Relaxed surfaces of LiAgAlBS4 (I-4)

Miller indices refer to the conventional cell with roughly a = 5.5 Å, c = 9.4 Å. A slab's termination, or an adsorbate's site, needn't be the most stable one. Unless it was free, the lattice is the bulk crystal's, which may come from another functional.

A (101) slab (3 Ag, 3 Al, 3 B, 3 Li and 12 S atoms), relaxed in r2SCAN with the first 8 atoms held:
24
Lattice="5.5177 0 0 -2.7588 5.4417 0 0 0 27.8242" pbc="T T F"
Li 2.759 2.644 11.956
S 1.061 0.995 12.35
Ag 0 4.666 13.145
S 3.935 2.837 14.039
Al 0 1.246 14.334
S 1.698 4.831 15.079
B 2.759 3.267 15.523
S 1.583 1.762 15.868
S 0.919 3.72 7.471
Li 2.504 5.38 7.514
Ag 2.55 2.326 8.722
S 1.214 0.168 9.311
Al 0.082 4.006 9.486
S -1.033 2.171 10.283
B 0.005 0.586 10.77
S 1.571 4.551 11.129
Li 0.013 5.28 16.702
S -1.721 3.653 17.107
Ag 0.007 1.95 17.914
S 4.016 0.057 18.805
Al 2.753 3.758 19.126
B 2.456 0.287 19.748
S 1.663 1.931 19.915
S -1.127 4.316 20.539

A (100) slab (4 Ag, 4 Al, 4 B, 4 Li and 16 S atoms), relaxed in r2SCAN:
32
Lattice="5.5177 0 0 0 9.3811 0 0 0 25.8426" pbc="T T F"
S 0.951 3.129 7.192
S 3.973 5.815 7.808
Li 5.491 1.386 8.419
Al 0.134 4.537 8.632
Ag 2.661 2.77 8.871
B 3.108 6.614 9.177
S 1.55 5.935 9.876
S 3.838 8.172 9.861
S 4.523 3.36 10.324
S 1.15 1.066 10.516
Li 2.775 4.573 11.533
Ag 5.496 7.082 11.549
B 0 2.207 11.552
Al 2.76 9.265 11.554
S 4.306 1.152 12.641
S 1.042 3.382 12.687
S 3.97 5.842 13.201
S 1.716 8.072 13.155
Ag 2.78 2.391 14.293
Al 5.516 4.574 14.289
B 2.759 6.897 14.291
Li 5.501 9.264 14.31
S 1.609 5.757 15.326
S 3.754 8.05 15.518
S 1.209 1.245 15.966
S 4.439 3.481 15.982
B 5.168 1.924 16.666
Ag 0.098 7.461 16.972
Al 2.625 9.228 17.21
Li 2.786 6.076 17.424
S 4.304 1.125 18.035
S 1.808 7.819 18.65

A (110) slab (3 Ag, 3 Al, 3 B, 3 Li and 12 S atoms), relaxed in r2SCAN with the first 8 atoms held:
24
Lattice="6.1011 0 0 -1.1111 5.9991 0 0 0 24.6045" pbc="T T F"
S -0.407 4.934 11.102
Ag 3.051 0 11.183
B -0.556 3 11.183
S 3.671 2.502 11.264
S 0.36 2.344 12.764
Li 0 0 13.134
Al 2.495 3 13.134
S 2.751 5.219 13.503
S 3.177 1.912 6.974
S 0.044 5.59 7.342
Ag 5.264 3.141 7.55
B 2.853 0.339 7.71
S 2.833 5.329 8.824
Li 2.522 2.928 9.101
Al 6.09 0.008 9.222
S 0.283 2.212 9.634
S 3.202 1.931 14.992
S 0.065 5.416 15.14
B 1.926 5.992 15.093
Ag -0.418 2.872 15.23
Al 5.893 0.471 16.547
S 2.806 5.441 16.722
Li 2.387 3.005 17.004
S 0.224 2.258 17.617

A (211) slab (5 Ag, 5 Al, 5 B, 5 Li and 20 S atoms), relaxed in r2SCAN with the first 14 atoms held:
40
Lattice="6.1011 0 0 -1.3839 9.8081 0 0 0 26.335" pbc="T T F"
Al 4.717 8.256 11.376
Ag 4.162 4.728 11.973
S 2.582 8.711 11.976
S 1.367 2.063 12.541
S 1.815 5.673 12.471
Li 3.606 1.2 12.569
B 1.667 7.48 13.166
S -0.208 7.969 13.289
Al 1.111 3.952 13.763
Ag 0.556 0.424 14.359
S 5.077 4.407 14.362
S 4.31 1.369 14.858
S 2.478 7.567 14.928
Li 4.717 6.704 14.956
S 3.97 0.88 7.596
S 4.176 4.493 7.696
Ag 0.513 4.959 7.715
Li 0.193 0.953 7.961
S 2.127 6.719 8.485
B 3.687 5.916 8.774
Al 3.662 2.563 8.92
S 1.467 3.062 9.463
Ag 1.896 9.145 9.455
S 0.795 0.123 10.119
S 4.924 6.383 10.084
Li 1.084 5.386 10.27
B 0.568 1.94 10.779
S 4.804 2.482 10.902
B 4.179 3.161 15.565
S 2.296 3.652 15.657
Al 2.164 9.479 16.163
S 1.394 0.142 16.836
Ag 1.746 6.167 16.88
S -0.673 6.863 17.311
S 4.908 3.268 17.352
B -1.155 8.634 17.386
Li 1.266 3.279 17.843
Al 3.988 5.19 17.969
S 3.327 9.107 18.038
S 2.216 5.2 19.141
